Relaxed point defects in MgCN2 (R-3m)

Each is one defect in a periodic cell, named by the atoms that it adds and removes. Nearby atoms may have rearranged, and its site needn't be the most stable one. Unless it was free, the lattice is the bulk crystal's, which may come from another functional.

One interstitial N atom (C15Mg15N31, charge -2, atomic moments summing to 0.8 μB), loosely relaxed in r2SCAN:
61
Lattice="3.2641 -7.5382 4.7085 -4.8962 -6.5959 -4.7085 4.8962 -6.5959 -4.7085" pbc="T T T"
C -0.019 -11.337 -7.064
C 1.634 -14.14 -7.039
N 1.594 -8.508 -5.851
N -1.641 -8.443 -5.876
N 1.619 -14.157 -5.811
N -0.025 -11.357 -5.836
N 3.266 -11.34 -5.825
Mg 0.035 -9.398 -4.82
Mg 3.305 -15.119 -4.663
Mg 1.629 -12.257 -4.713
Mg 3.263 -9.379 -4.741
N 3.251 -18.862 -3.58
N 1.637 -16.059 -3.617
N 3.258 -13.187 -3.573
N 1.633 -10.37 -3.609
N -1.615 -10.302 -3.637
N 4.889 -10.336 -3.603
N -3.247 -7.526 -3.557
N 0.003 -7.527 -3.612
N 0.021 -13.175 -3.549
N 3.26 -7.545 -3.539
C 1.63 -16.021 -2.393
C 5.244 -15.817 -2.368
C 1.628 -10.38 -2.38
C -1.623 -10.331 -2.411
C 4.886 -10.347 -2.378
C -0.013 -7.526 -2.384
C 1.64 -4.724 -2.381
C 0.01 -13.172 -2.322
C 3.252 -13.176 -2.345
C 3.273 -7.536 -2.317
C -1.627 -4.726 -2.341
N -1.627 -10.356 -1.185
N 1.625 -10.39 -1.156
N 4.879 -10.351 -1.153
N -0.03 -7.524 -1.16
N 1.64 -4.721 -1.155
N 0.003 -13.166 -1.097
N 3.242 -13.163 -1.12
N 6.524 -13.162 -1.131
N 3.283 -7.53 -1.092
N 0.03 -1.889 -1.127
Mg 6.527 -11.355 -0.105
Mg 1.593 -2.796 -0.103
Mg 4.934 -14.157 -0.032
Mg 8.118 -14.153 -0.018
Mg 1.631 -14.124 -0.001
Mg 1.629 -8.477 -0.002
Mg 0.054 -5.661 0.048
Mg -0.021 -11.251 0.058
Mg 3.28 -11.252 0.055
Mg 4.853 -8.524 0.066
Mg 3.209 -5.661 0.06
N 1.64 -12.251 1.14
N 4.908 -12.273 1.103
N 3.323 -9.457 1.128
N -0.052 -9.448 1.111
N 1.631 -6.517 1.123
N 1.63 -8.478 2.309
C 1.628 -6.993 2.345
C 2.914 -9.217 2.351

One interstitial Mg atom (C15Mg16N30, charge +1, atomic moments summing to 0.6 μB), loosely relaxed in r2SCAN:
61
Lattice="3.2641 -7.5382 4.7085 -4.8962 -6.5959 -4.7085 4.8962 -6.5959 -4.7085" pbc="T T T"
C 1.629 -14.13 -7.103
C -0.007 -11.734 -7.08
N 1.622 -14.133 -5.874
N 3.253 -11.289 -5.861
N -0.011 -11.194 -5.897
N -1.65 -8.458 -5.854
N 1.639 -8.452 -5.855
Mg 3.262 -14.987 -4.838
Mg -1.615 -12.243 -4.773
Mg 1.608 -12.232 -4.765
Mg 3.299 -9.427 -4.706
Mg -0.009 -9.465 -4.48
N 3.278 -18.83 -3.606
N 1.666 -16.001 -3.59
N 0.006 -13.196 -3.643
N 3.261 -13.189 -3.619
N -1.662 -10.38 -3.57
N 1.667 -10.37 -3.587
N 4.902 -10.37 -3.595
N -3.248 -7.54 -3.62
N 0.011 -7.524 -3.61
N 3.259 -7.543 -3.635
Mg 3.273 -17.131 -2.527
C 1.513 -15.906 -2.365
C 5.023 -15.897 -2.363
C 0.011 -13.206 -2.418
C 3.261 -13.189 -2.391
C 1.656 -10.372 -2.359
C 4.899 -10.368 -2.371
C 0.009 -7.515 -2.382
C 3.259 -7.535 -2.409
C -1.635 -4.693 -2.379
C 1.637 -4.685 -2.376
C -1.654 -10.369 -2.343
N 0.02 -13.223 -1.191
N 3.26 -13.197 -1.163
N 6.508 -13.22 -1.199
N 0.006 -7.517 -1.159
N 3.247 -7.539 -1.182
N 1.628 -4.681 -1.151
N -0.003 -1.89 -1.16
N -1.639 -10.357 -1.116
N 1.634 -10.368 -1.135
N 4.899 -10.366 -1.144
Mg 0.034 -11.387 -0.12
Mg 6.496 -11.393 -0.117
Mg 1.661 -8.461 -0.072
Mg 4.868 -8.453 -0.087
Mg -1.632 -14.112 -0.025
Mg 1.632 -14.1 0.005
Mg 4.903 -14.09 0.004
Mg 3.272 -11.303 -0.013
Mg 0.003 -5.637 -0.029
Mg 1.601 -2.828 0.006
N 1.636 -12.228 1.102
N 4.91 -12.224 1.104
N -0.018 -9.405 1.119
N 3.274 -9.398 1.094
N 1.641 -6.6 1.058
C 3.268 -9.414 2.322
C 1.628 -6.608 2.283

One interstitial C atom (C16Mg15N30, charge +4), loosely relaxed in r2SCAN:
61
Lattice="3.2641 -7.5382 4.7085 -4.8962 -6.5959 -4.7085 4.8962 -6.5959 -4.7085" pbc="T T T"
C 1.605 -14.09 -7.107
C -0.026 -11.009 -6.959
N 1.693 -8.464 -6.019
N 1.6 -14.099 -5.875
N -1.663 -8.514 -5.935
N -0.077 -11.279 -5.8
N 3.253 -11.328 -5.818
Mg 3.271 -14.598 -4.803
Mg 1.647 -12.204 -4.662
Mg 3.319 -9.461 -4.718
Mg -1.605 -6.586 -4.668
Mg 1.615 -6.61 -4.668
Mg -0.041 -9.434 -4.483
C 3.267 -16.95 -4.05
N 2.049 -16.183 -3.659
N 4.497 -16.193 -3.735
N 3.293 -7.536 -3.677
N 0.004 -13.216 -3.633
N 1.628 -10.312 -3.628
N 4.914 -10.335 -3.553
N 0.01 -7.558 -3.623
N -3.286 -7.491 -3.623
N 3.281 -18.335 -3.507
N 3.279 -13.057 -3.52
N -1.621 -10.122 -3.149
C 4.731 -16.089 -2.467
C 3.28 -7.527 -2.454
C 1.828 -16.11 -2.392
C 0.002 -13.262 -2.408
C 1.64 -10.344 -2.402
C 0.018 -7.518 -2.397
C 3.276 -13.133 -2.293
C 4.893 -10.358 -2.334
C -1.625 -4.723 -2.331
C 1.677 -4.702 -2.242
C -1.642 -10.24 -1.959
N 0.007 -13.316 -1.179
N 6.504 -13.299 -1.151
N 1.64 -10.37 -1.176
N 0.029 -7.493 -1.173
N 3.261 -7.524 -1.228
N 0.006 -1.993 -1.194
N 3.272 -13.199 -1.072
N 4.877 -10.373 -1.103
N 1.73 -4.667 -1.014
N -1.672 -10.664 -0.758
Mg 0.303 -11.556 -0.182
Mg 1.704 -8.466 -0.152
Mg 6.214 -11.565 -0.127
Mg 4.826 -8.45 -0.143
Mg 3.208 -5.814 -0.005
Mg 0.045 -5.577 0.03
Mg 1.545 -2.81 0.043
Mg 3.268 -11.301 0.053
N 1.663 -12.259 1.148
N 3.263 -9.39 1.066
N 1.611 -6.693 1.105
N 4.882 -12.28 1.242
C 3.267 -9.46 2.291
C 1.612 -6.692 2.328
Mg 3.258 -7.699 4.536

One interstitial C atom (C16Mg15N30, charge +3, atomic moments summing to 0.6 μB), loosely relaxed in r2SCAN:
61
Lattice="3.2641 -7.5382 4.7085 -4.8962 -6.5959 -4.7085 4.8962 -6.5959 -4.7085" pbc="T T T"
C 1.591 -14.091 -7.094
C -0.177 -10.734 -6.915
N 1.579 -14.109 -5.861
N -1.658 -8.538 -5.884
N -0.133 -11.26 -5.801
N 3.236 -11.302 -5.84
Mg 3.223 -14.608 -4.742
Mg 1.576 -12.166 -4.741
Mg 3.304 -9.448 -4.729
Mg -1.597 -6.654 -4.731
Mg 1.62 -6.616 -4.689
Mg -0.126 -9.47 -4.516
C 3.311 -16.954 -4.059
N 4.585 -16.161 -3.775
N 3.293 -7.525 -3.676
N 2.144 -16.195 -3.593
N -0.025 -13.211 -3.636
N 1.601 -10.29 -3.638
N 0.024 -7.58 -3.624
N -3.292 -7.488 -3.607
N 3.394 -18.308 -3.492
N 3.241 -13.005 -3.542
N 4.905 -10.319 -3.545
N -1.681 -10.13 -3.152
C 4.81 -16.055 -2.51
C 3.265 -7.537 -2.452
C -0.003 -13.262 -2.412
C 1.628 -10.353 -2.413
C -0.003 -7.53 -2.399
C -1.611 -4.738 -2.354
C 2.023 -16.419 -2.28
C 3.265 -13.118 -2.319
C 4.906 -10.348 -2.326
C 1.647 -4.719 -2.255
C -1.652 -10.249 -1.962
N 5.039 -15.948 -1.352
N 0.019 -13.316 -1.184
N 1.646 -10.406 -1.186
N 3.229 -7.557 -1.227
N -0.026 -7.499 -1.172
N 0.01 -1.97 -1.185
N 6.527 -13.253 -1.137
N 3.29 -13.214 -1.1
N 4.909 -10.372 -1.093
N 1.671 -4.687 -1.028
N -1.642 -10.659 -0.764
Mg 0.309 -11.585 -0.128
Mg 6.259 -11.528 -0.062
Mg 1.652 -8.485 -0.14
Mg 4.806 -8.454 -0.11
Mg 3.211 -5.797 -0.058
Mg 3.283 -11.321 0.034
Mg 0.012 -5.572 0.022
Mg 1.58 -2.801 0.021
N 1.715 -12.315 1.129
N 3.235 -9.417 1.072
N 1.598 -6.681 1.117
N 4.884 -12.292 1.227
C 3.259 -9.462 2.3
C 1.618 -6.662 2.341
Mg 3.272 -7.673 4.567

N in place of one Mg atom (C15Mg14N31, charge +1), loosely relaxed in r2SCAN:
60
Lattice="3.2641 -7.5382 4.7085 -4.8962 -6.5959 -4.7085 4.8962 -6.5959 -4.7085" pbc="T T T"
C 1.684 -14.19 -6.993
C 0.017 -11.158 -7.031
N 3.243 -11.328 -5.914
N 1.583 -14.12 -5.755
N 0.03 -11.336 -5.814
N -1.634 -8.467 -5.83
N 1.635 -8.444 -5.842
Mg -1.624 -12.154 -4.881
Mg 1.685 -12.236 -4.785
Mg 3.249 -15.011 -4.697
Mg 0.009 -9.426 -4.708
Mg 3.295 -9.393 -4.723
Mg 1.624 -17.733 -4.591
Mg -1.616 -6.685 -4.591
Mg 1.616 -6.682 -4.59
N 1.589 -15.894 -3.57
N 3.283 -13.136 -3.575
N -1.626 -10.437 -3.614
N 1.633 -10.419 -3.63
N 4.909 -10.414 -3.618
N 3.265 -18.434 -3.509
N -3.076 -7.687 -3.481
N 0.004 -7.589 -3.537
N 0.031 -13.124 -3.421
N 3.063 -7.706 -3.439
C 4.924 -15.937 -2.356
C 3.271 -13.197 -2.35
C -1.636 -10.399 -2.39
C 1.604 -10.427 -2.409
C 4.925 -10.433 -2.396
C -1.67 -4.733 -2.427
C 1.653 -4.746 -2.401
C 1.61 -15.951 -2.344
C -0.321 -13.223 -2.297
C 0.014 -7.559 -2.315
C 3.185 -7.583 -2.248
N 4.939 -10.458 -1.167
N -1.644 -10.391 -1.16
N 1.577 -10.442 -1.179
N 1.617 -4.749 -1.177
N -0.012 -2.126 -1.24
N 3.258 -13.257 -1.122
N 0.027 -7.527 -1.087
N -0.478 -13.401 -1.021
N 6.976 -13.409 -1.028
N 3.271 -7.482 -1.004
N -1.647 -13.635 -0.42
Mg 1.668 -8.561 -0.08
Mg 4.879 -8.549 -0.092
Mg -0.062 -5.608 -0.087
Mg 3.264 -11.35 -0.041
Mg 1.589 -2.783 -0.016
Mg 0.001 -11.142 0.104
N 1.582 -12.267 1.049
N 3.273 -9.448 1.026
N 4.952 -12.278 1.077
N 0.053 -9.29 1.126
N 1.596 -6.516 1.275
C 3.262 -9.564 2.263
C 1.935 -6.626 2.402

N in place of one Mg atom (C15Mg14N31, charge -1), loosely relaxed in r2SCAN:
60
Lattice="3.2641 -7.5382 4.7085 -4.8962 -6.5959 -4.7085 4.8962 -6.5959 -4.7085" pbc="T T T"
C 1.73 -14.229 -6.99
C -0.013 -11.156 -6.984
N 1.616 -14.182 -5.759
N 3.225 -11.455 -5.837
N -1.59 -8.491 -5.809
N 1.698 -8.452 -5.804
N 0.039 -11.224 -5.747
Mg 3.296 -9.612 -4.837
Mg 3.21 -15.092 -4.691
Mg 1.571 -12.303 -4.721
Mg -1.616 -12.187 -4.666
Mg -3.249 -9.435 -4.695
Mg 0.039 -9.408 -4.669
Mg -1.733 -6.601 -4.7
N 4.486 -6.861 -4.605
N 3.587 -7.348 -4.155
N -0.075 -13.22 -3.646
N 3.249 -13.201 -3.564
N -1.603 -10.371 -3.554
N 4.88 -10.387 -3.578
N 1.719 -10.331 -3.564
N 0.115 -7.513 -3.594
N 3.195 -18.6 -3.481
N 1.566 -16.012 -3.547
N 4.829 -16.001 -3.544
N -3.031 -7.699 -3.483
C 0.019 -13.165 -2.408
C 0.02 -7.549 -2.37
C -1.67 -4.781 -2.352
C 1.619 -16.023 -2.324
C 4.899 -15.996 -2.325
C 3.194 -13.183 -2.343
C -1.652 -10.366 -2.329
C 1.625 -10.354 -2.338
C 4.845 -10.345 -2.349
C 1.635 -4.746 -2.346
C 3.746 -7.157 -1.809
N 6.154 -12.924 -1.303
N 0.062 -2.352 -1.282
N 0.146 -13.095 -1.21
N 2.94 -7.752 -1.199
N -0.08 -7.587 -1.151
N 3.138 -13.168 -1.118
N -1.695 -10.36 -1.107
N 1.525 -10.383 -1.12
N 4.812 -10.304 -1.129
N 1.68 -4.77 -1.124
Mg 4.772 -14.016 -0.122
Mg -0.095 -11.376 0.008
Mg 3.195 -11.29 -0.014
Mg 6.485 -11.305 0.014
Mg 4.89 -8.499 0.049
Mg -0.002 -5.703 -0.025
Mg 1.518 -8.54 0.056
N 3.211 -9.413 1.032
N 1.636 -6.619 1.008
N 4.848 -12.258 1.135
N 1.597 -12.241 1.138
C 3.271 -9.631 2.248
C 1.465 -6.482 2.226

N in place of one Mg atom (C15Mg14N31, charge -3), loosely relaxed in r2SCAN:
60
Lattice="3.2641 -7.5382 4.7085 -4.8962 -6.5959 -4.7085 4.8962 -6.5959 -4.7085" pbc="T T T"
N -0.482 -12.131 -8.064
C -0.08 -11.394 -7.051
C 1.729 -14.228 -7.037
N -1.644 -8.511 -5.884
N 1.631 -8.533 -5.915
N 1.62 -14.163 -5.804
N -0.019 -11.365 -5.751
N 3.236 -11.39 -5.831
Mg -1.572 -12.298 -4.761
Mg 1.533 -12.299 -4.763
Mg 0.005 -9.518 -4.823
Mg 3.272 -9.469 -4.756
Mg 3.249 -15.1 -4.742
Mg -1.684 -6.626 -4.724
Mg 1.792 -18.084 -4.595
N 0.013 -7.587 -3.67
N 1.583 -15.97 -3.622
N -0.025 -13.265 -3.572
N 3.279 -13.211 -3.594
N 1.631 -10.462 -3.586
N -1.641 -10.414 -3.621
N 4.905 -10.434 -3.602
N 2.972 -7.825 -3.534
N -3.021 -7.721 -3.523
N 3.516 -18.109 -3.379
C 1.601 -16.008 -2.402
C 4.939 -15.961 -2.426
C 3.262 -13.212 -2.368
C -1.627 -10.381 -2.398
C 1.646 -10.403 -2.368
C 4.895 -10.397 -2.372
C -0.001 -7.566 -2.446
C 1.603 -4.734 -2.378
C 0.062 -13.172 -2.345
C 3.149 -7.691 -2.349
C -1.606 -4.75 -2.347
N 6.295 -13.076 -1.266
N -1.608 -10.353 -1.172
N 4.883 -10.36 -1.152
N -0.012 -7.543 -1.219
N 1.626 -4.759 -1.156
N -0.013 -2.161 -1.213
N 3.244 -13.211 -1.142
N 0.176 -13.062 -1.142
N 1.665 -10.34 -1.141
N 3.291 -7.569 -1.128
Mg 4.979 -14.167 -0.032
Mg 0.074 -11.287 -0.009
Mg 3.299 -11.3 -0.018
Mg 4.883 -8.48 -0.021
Mg 1.694 -8.442 -0.033
Mg 0.009 -5.691 -0.032
Mg 1.614 -2.83 -0.026
N 1.665 -6.583 1.013
N 1.719 -12.25 1.141
N 4.842 -12.249 1.105
N 3.267 -9.418 1.065
N 0.086 -9.251 1.065
C 1.544 -6.539 2.246
C 3.26 -9.543 2.296

N in place of one Mg atom (C15Mg14N31, charge -5), loosely relaxed in r2SCAN:
60
Lattice="3.2641 -7.5382 4.7085 -4.8962 -6.5959 -4.7085 4.8962 -6.5959 -4.7085" pbc="T T T"
C 1.671 -14.168 -7.089
C -0.016 -11.196 -6.979
N 1.531 -8.831 -6.11
N 1.547 -14.063 -5.869
N -1.523 -8.343 -5.893
N 3.273 -11.46 -5.824
N -0.008 -11.373 -5.757
Mg 3.322 -9.49 -4.908
Mg -3.103 -9.365 -4.88
Mg 3.227 -15 -4.775
Mg -0.003 -9.376 -4.825
Mg -1.653 -6.625 -4.711
Mg 0.036 -15.024 -4.601
Mg -1.612 -12.285 -4.622
Mg 1.641 -12.329 -4.638
Mg 1.602 -17.701 -4.532
N 3.149 -7.557 -4.502
N 1.695 -10.339 -3.67
N 1.707 -15.821 -3.581
N -1.587 -10.354 -3.629
N 4.901 -10.376 -3.587
N -3.044 -7.701 -3.573
N 0.171 -7.588 -3.583
N 3.253 -18.513 -3.462
N 3.215 -13.32 -3.549
N 0.023 -13.108 -3.468
N 3.353 -7.438 -3.227
C 4.875 -16.172 -2.588
C 2.004 -15.364 -2.374
C 2.896 -13.809 -2.36
C 1.661 -10.356 -2.445
C -1.623 -10.311 -2.404
C 4.882 -10.285 -2.364
C 0.115 -7.542 -2.365
C -1.627 -4.784 -2.339
C 1.629 -4.763 -2.326
C 0.02 -13.1 -2.235
C 3.369 -7.451 -2.057
N 0.157 -2.397 -1.322
N 3.126 -13.294 -1.155
N 6.251 -12.659 -1.188
N 1.612 -10.376 -1.221
N -1.648 -10.276 -1.185
N 4.863 -10.218 -1.142
N 0.029 -7.501 -1.139
N 1.705 -4.822 -1.108
N 0.024 -13.091 -1.026
N 3.329 -7.512 -0.783
Mg 4.826 -13.964 -0.178
Mg 3.243 -11.381 -0.176
Mg -0.053 -11.304 -0.014
Mg 1.695 -8.436 0.024
Mg -0.076 -5.74 0.165
N 0.066 -9.396 0.905
N 3.225 -9.538 0.995
N 1.628 -12.235 1.151
N 4.816 -12.215 1.159
N 1.601 -6.606 1.155
C 3.33 -9.726 2.207
C 1.49 -6.336 2.361

N in place of one Mg atom (C15Mg14N31, charge -2, atomic moments summing to 0.7 μB), loosely relaxed in r2SCAN:
60
Lattice="3.2641 -7.5382 4.7085 -4.8962 -6.5959 -4.7085 4.8962 -6.5959 -4.7085" pbc="T T T"
N -0.029 -12.381 -8.053
C 1.763 -14.253 -7.008
C -0.009 -11.477 -7.035
N -1.654 -8.488 -5.897
N 1.607 -8.509 -5.922
N 1.62 -14.144 -5.781
N 3.227 -11.389 -5.823
N -0.017 -11.284 -5.789
Mg -0.014 -9.451 -4.786
Mg 3.266 -15.06 -4.743
Mg -1.595 -12.303 -4.725
Mg 1.555 -12.3 -4.718
Mg 3.252 -9.444 -4.748
Mg -1.694 -6.616 -4.709
N 3.291 -18.467 -3.581
N 1.646 -16.018 -3.638
N -0.027 -13.255 -3.569
N 3.279 -13.211 -3.563
N -1.636 -10.43 -3.641
N 1.594 -10.445 -3.603
N 4.889 -10.419 -3.606
N -0.004 -7.554 -3.648
N -2.967 -7.774 -3.488
N 2.938 -7.793 -3.522
C 1.629 -16.025 -2.413
C 4.899 -16.013 -2.435
C -1.626 -10.367 -2.421
C 1.633 -10.385 -2.383
C 4.886 -10.378 -2.382
C -0.005 -7.547 -2.424
C 1.643 -4.727 -2.373
C 0.061 -13.166 -2.341
C 3.267 -13.198 -2.336
C 3.129 -7.659 -2.339
C -1.638 -4.732 -2.339
N 6.357 -13.067 -1.21
N -1.616 -10.309 -1.196
N 1.671 -10.325 -1.157
N 4.883 -10.337 -1.158
N -0.005 -7.539 -1.196
N -0.031 -2.14 -1.199
N 3.253 -13.184 -1.11
N 0.178 -13.057 -1.14
N 3.295 -7.532 -1.12
N 1.626 -4.759 -1.15
Mg 0.044 -11.259 -0.072
Mg 6.518 -11.281 -0.089
Mg 4.957 -14.152 -0.033
Mg 3.28 -11.288 -0.002
Mg 1.685 -8.45 -0.021
Mg 4.875 -8.46 -0.014
Mg 0.01 -5.691 -0.019
Mg 1.608 -2.822 -0.039
N 0.03 -9.38 1.047
N 1.658 -12.214 1.146
N 4.927 -12.236 1.109
N 3.277 -9.418 1.075
N 1.64 -6.61 1.06
C 3.256 -9.533 2.309
C 1.562 -6.549 2.295

N in place of one Mg atom (C15Mg14N31, charge -4, atomic moments summing to 0.7 μB), loosely relaxed in r2SCAN:
60
Lattice="3.2641 -7.5382 4.7085 -4.8962 -6.5959 -4.7085 4.8962 -6.5959 -4.7085" pbc="T T T"
C 1.679 -14.179 -7.099
C -0.005 -11.169 -6.982
N 1.57 -8.735 -6.034
N 1.508 -14.093 -5.883
N -1.528 -8.343 -5.892
N 3.261 -11.469 -5.846
N -0.026 -11.373 -5.762
Mg 3.313 -9.554 -4.89
Mg -3.124 -9.346 -4.897
Mg 3.211 -15.019 -4.776
Mg -0.024 -9.379 -4.824
Mg 1.621 -12.354 -4.658
Mg 0.067 -15.076 -4.587
Mg -1.641 -12.241 -4.621
Mg 1.617 -17.741 -4.546
N 3.081 -7.619 -4.309
N 1.685 -10.375 -3.656
N 1.708 -15.848 -3.578
N 3.193 -13.329 -3.564
N 4.894 -10.379 -3.587
N -1.602 -10.348 -3.629
N -3.012 -7.689 -3.58
N 0.218 -7.601 -3.568
N 3.283 -18.483 -3.462
N -0.037 -13.161 -3.532
N 3.712 -7.156 -3.236
C 4.888 -16.131 -2.527
C 2.002 -15.377 -2.378
C 2.88 -13.812 -2.373
C 1.651 -10.364 -2.433
C -1.636 -10.317 -2.403
C 4.885 -10.316 -2.362
C 0.124 -7.557 -2.353
C -1.636 -4.784 -2.362
C -0.02 -13.118 -2.296
C 1.612 -4.755 -2.339
C 3.507 -7.378 -2.064
N 0.087 -2.273 -1.294
N 3.112 -13.291 -1.171
N 6.303 -12.814 -1.16
N -1.661 -10.293 -1.183
N 1.61 -10.343 -1.207
N 0.011 -13.069 -1.089
N 4.87 -10.266 -1.137
N 0.024 -7.521 -1.128
N 1.677 -4.809 -1.118
N 3.306 -7.533 -0.871
Mg 4.775 -13.991 -0.193
Mg 3.233 -11.394 -0.172
Mg 1.582 -14.143 -0.038
Mg -0.051 -11.295 -0.022
Mg 1.652 -8.458 0.038
Mg -0.098 -5.752 0.161
N 3.234 -9.5 0.999
N 0.054 -9.401 0.963
N 1.623 -12.23 1.128
N 4.812 -12.224 1.145
N 1.617 -6.607 1.143
C 3.295 -9.645 2.22
C 1.523 -6.419 2.366

N in place of one C atom (C14Mg15N31, charge +1), loosely relaxed in r2SCAN:
60
Lattice="3.2641 -7.5382 4.7085 -4.8962 -6.5959 -4.7085 4.8962 -6.5959 -4.7085" pbc="T T T"
C 1.624 -14.122 -7.07
C 0.009 -11.324 -7.059
N 3.284 -11.293 -5.884
N 1.604 -14.134 -5.841
N -0.01 -11.339 -5.83
N -1.642 -8.468 -5.831
N 1.627 -8.496 -5.809
Mg 1.711 -12.21 -4.786
Mg 3.264 -15.067 -4.692
Mg 0.007 -9.426 -4.704
Mg 3.264 -9.423 -4.715
Mg 1.629 -6.609 -4.715
Mg -1.552 -6.648 -4.645
Mg 4.819 -6.635 -4.636
N 3.292 -18.85 -3.579
N 1.619 -16.009 -3.579
N 3.246 -13.166 -3.591
N -1.621 -10.375 -3.585
N 1.635 -10.402 -3.591
N 4.9 -10.348 -3.61
N 0.027 -7.555 -3.556
N -3.254 -7.511 -3.59
N 0.022 -13.183 -3.531
N 3.245 -7.557 -3.533
C 1.621 -16.009 -2.351
N 0 -13.19 -2.356
C 3.241 -13.193 -2.363
C -1.62 -10.374 -2.357
C 1.621 -10.383 -2.363
C 4.895 -10.376 -2.385
C -1.631 -4.71 -2.4
C 1.618 -4.71 -2.382
C 4.896 -16.006 -2.325
C 0.014 -7.544 -2.329
C 3.263 -7.544 -2.309
N -0.022 -13.196 -1.182
N 4.889 -10.405 -1.158
N 1.605 -4.699 -1.155
N 3.233 -13.219 -1.136
N 6.546 -13.213 -1.118
N -1.618 -10.374 -1.129
N 1.607 -10.366 -1.135
N 0 -7.532 -1.103
N 3.283 -7.529 -1.08
N -0.002 -1.845 -1.121
Mg 4.899 -8.585 -0.067
Mg 3.183 -5.6 -0.067
Mg 3.261 -11.315 -0.022
Mg 6.527 -11.315 -0.01
Mg 1.633 -8.473 0.03
Mg 0.003 -5.641 0.001
Mg 1.625 -2.825 -0.016
Mg 0 -11.202 0.075
N 1.613 -12.263 1.079
N 4.896 -12.261 1.101
N 3.29 -9.42 1.132
N 1.663 -6.564 1.135
N 0.005 -9.382 1.156
C 3.276 -9.403 2.36
C 1.656 -6.591 2.362

Mg in place of one N atom (C15Mg16N29, charge +1), relaxed in r2SCAN:
60
Lattice="3.2641 -7.5382 4.7085 -4.8962 -6.5959 -4.7085 4.8962 -6.5959 -4.7085" pbc="T T T"
C 1.633 -14.154 -7.086
C 0.01 -11.267 -7.132
N 1.654 -14.169 -5.858
N 3.309 -11.262 -5.878
N 0.006 -11.207 -5.906
N -1.638 -8.504 -5.796
N 1.642 -8.468 -5.813
Mg 1.739 -12.272 -4.973
Mg 0.007 -9.346 -4.779
Mg 3.264 -15.042 -4.662
Mg 3.287 -9.403 -4.715
Mg -1.613 -6.617 -4.703
Mg 4.847 -6.627 -4.707
Mg 0.005 -14.966 -4.474
N 3.28 -18.879 -3.652
N 3.23 -13.141 -3.599
N 1.566 -10.435 -3.56
N 4.896 -10.341 -3.56
N 3.245 -7.554 -3.569
N -3.281 -7.524 -3.607
N 0.001 -7.542 -3.562
N 1.69 -16.041 -3.544
N -1.541 -10.449 -3.539
Mg 0.015 -11.804 -2.929
C 3.246 -13.166 -2.371
C -1.608 -4.69 -2.396
C 1.602 -4.682 -2.38
C 1.644 -16.032 -2.319
C 4.906 -15.996 -2.33
C 0.012 -13.88 -2.291
C -1.652 -10.322 -2.311
C 1.666 -10.316 -2.329
C 4.898 -10.339 -2.326
C 3.258 -7.566 -2.342
C 0.001 -7.526 -2.332
N 0.023 -13.088 -1.321
N 1.578 -4.656 -1.152
N 3.251 -13.19 -1.144
N 6.528 -13.176 -1.146
N -1.641 -10.309 -1.088
N 1.644 -10.31 -1.108
N 4.899 -10.339 -1.102
N 3.262 -7.568 -1.114
N 0.002 -7.511 -1.106
N -0.045 -1.884 -1.115
Mg 3.157 -5.663 -0.25
Mg 4.899 -14.124 -0.004
Mg 3.295 -11.286 -0.003
Mg 6.504 -11.287 0.008
Mg 1.639 -8.443 0.045
Mg 0.003 -5.618 0.023
Mg 1.581 -2.791 -0.028
Mg 0.003 -11.268 0.117
N 1.628 -12.256 1.088
N 4.897 -12.252 1.107
N 3.223 -9.449 1.141
N 1.67 -6.545 1.108
N 0.01 -9.39 1.151
C 1.645 -6.563 2.336
C 3.23 -9.431 2.367

Mg in place of one N atom (C15Mg16N29, charge +3), relaxed in r2SCAN:
60
Lattice="3.2641 -7.5382 4.7085 -4.8962 -6.5959 -4.7085 4.8962 -6.5959 -4.7085" pbc="T T T"
N 0.044 -11.319 -8.012
C 1.629 -14.152 -7.099
C 0.015 -11.404 -6.797
N 1.616 -14.197 -5.867
N -1.63 -8.502 -5.825
N 1.649 -8.466 -5.785
N -0.004 -11.485 -5.542
Mg 1.98 -12.313 -5.074
Mg 0.014 -9.216 -4.754
Mg 3.264 -15.043 -4.655
Mg 3.315 -9.383 -4.726
Mg -1.563 -6.635 -4.685
Mg 4.823 -6.648 -4.618
N 1.621 -16.007 -3.57
N 3.203 -13.125 -3.625
N 1.672 -10.39 -3.558
N 4.909 -10.335 -3.599
N -3.252 -7.498 -3.614
N -1.604 -10.387 -3.475
N 3.247 -7.551 -3.531
N 0.018 -7.504 -3.538
Mg 0.041 -11.552 -3.36
C -0.023 -13.544 -2.682
C -1.594 -4.669 -2.481
C 3.223 -13.169 -2.394
C 4.901 -10.378 -2.374
C 1.566 -4.661 -2.401
C 1.633 -16.033 -2.346
C 4.904 -15.958 -2.299
C 1.691 -10.316 -2.312
C 3.263 -7.569 -2.312
C 0.01 -7.504 -2.309
C -1.667 -10.367 -2.233
N -0.039 -13.386 -1.514
N -1.516 -4.609 -1.261
N 3.239 -13.22 -1.173
N 1.529 -4.615 -1.174
N 6.598 -13.17 -1.077
N 4.892 -10.423 -1.148
N 1.589 -10.329 -1.1
N 3.273 -7.58 -1.078
N 0.002 -7.502 -1.082
N -0.014 -1.821 -1.118
N -1.626 -10.415 -1.016
Mg 2.925 -5.715 -0.275
Mg 4.887 -8.619 -0.056
Mg 4.905 -14.108 0.01
Mg 3.269 -11.319 -0.035
Mg 6.48 -11.316 0.047
Mg 0.005 -5.609 0.035
Mg 1.588 -2.776 -0.031
Mg 1.632 -8.45 0.08
Mg -0.035 -11.166 0.241
N 1.58 -12.264 1.005
N 4.871 -12.246 1.09
N 3.273 -9.438 1.14
N 0.001 -9.323 1.185
N 1.682 -6.537 1.175
C 3.256 -9.408 2.367
C 1.69 -6.553 2.405
